Relaxed structures: β-Al0.25Ga1.75O3/β-Al1.5Ga0.5O3 on β-AlGaO3(001)

Each layer is strained to the substrate's lattice, and an alloy is one ordered cell. In a superlattice, the layers' middles were held while the interfaces relaxed.

A superlattice of the two layers (Al18Ga22O60), relaxed in r2SCAN:
100
Lattice="12.031 0 0 0 2.974 0 5.0751 0 27.8358" pbc="T T T"
O 1.809 0 0.578
O 7.833 1.487 0.682
Ga 10.615 0 1.147
Ga 4.661 1.487 1.157
O 5.675 0 1.464
O 11.609 1.487 1.489
Al 7.482 0 1.809
Ga 1.476 1.487 1.773
O 9.29 0 2.45
O 3.348 1.487 2.472
O 7.295 1.487 3.14
O 1.305 0 3.185
Ga 3.177 0 3.886
Ga 9.154 1.487 3.853
O 5.059 0 4.247
O 11.024 1.487 4.236
Ga 12.047 0 4.523
Ga 6.077 1.487 4.56
O 8.734 0 5.024
O 2.782 1.487 5.059
O 12.504 0 6.292
O 6.457 1.487 6.356
Ga 9.21 0 6.794
Ga 3.27 1.487 6.827
O 4.286 0 7.123
O 10.223 1.487 7.097
Al 6.095 0 7.472
Ga 12.117 1.487 7.461
O 7.908 0 8.121
O 1.968 1.487 8.158
O 5.907 1.487 8.808
O 11.944 0 8.853
Ga 7.766 1.487 9.52
Ga 1.798 0 9.558
O 3.676 0 9.919
O 9.643 1.487 9.889
Ga 10.659 0 10.195
Ga 4.693 1.487 10.232
O 7.338 0 10.691
O 13.432 1.487 10.738
O 11.109 0 11.967
O 5.092 1.487 12.03
Ga 7.812 0 12.46
Ga 13.913 1.487 12.507
O 8.835 1.487 12.737
O 2.918 0 12.803
Al 4.743 0 13.149
Ga 10.716 1.487 13.132
O 6.545 0 13.825
O 12.59 1.487 13.832
O 4.591 1.487 14.503
O 10.547 0 14.562
Al 12.393 0 15.167
Al 6.421 1.487 15.179
O 14.229 0 15.474
O 8.286 1.487 15.458
Al 9.201 0 15.767
Ga 3.222 1.487 15.772
O 6.133 0 16.309
O 12.076 1.487 16.276
O 9.576 0 17.491
O 3.683 1.487 17.539
Al 6.517 0 18.03
Ga 12.523 1.487 18.042
O 13.558 0 18.341
O 7.437 1.487 18.314
Al 9.29 1.487 18.622
Al 15.406 0 18.65
O 5.208 0 19.273
O 11.117 1.487 19.281
O 9.13 0 20.004
O 15.251 1.487 19.997
Al 10.963 0 20.628
Al 5.048 1.487 20.655
O 12.811 0 20.937
O 6.9 1.487 20.964
Al 7.818 0 21.246
Ga 13.847 1.487 21.237
O 10.659 1.487 21.741
O 4.748 0 21.776
O 8.193 0 22.966
O 14.313 1.487 23.001
Al 5.123 0 23.496
Ga 11.125 1.487 23.506
O 12.157 0 23.8
O 6.04 1.487 23.788
Al 13.997 0 24.115
Al 7.9 1.487 24.094
O 15.842 0 24.732
O 9.727 1.487 24.754
O 7.737 0 25.473
O 13.845 1.487 25.454
Al 9.581 0 26.11
Al 15.677 1.487 26.095
O 11.434 0 26.42
O 5.495 1.487 26.455
Al 6.428 0 26.715
Ga 12.469 1.487 26.739
O 15.336 0 27.192
O 9.283 1.487 27.22
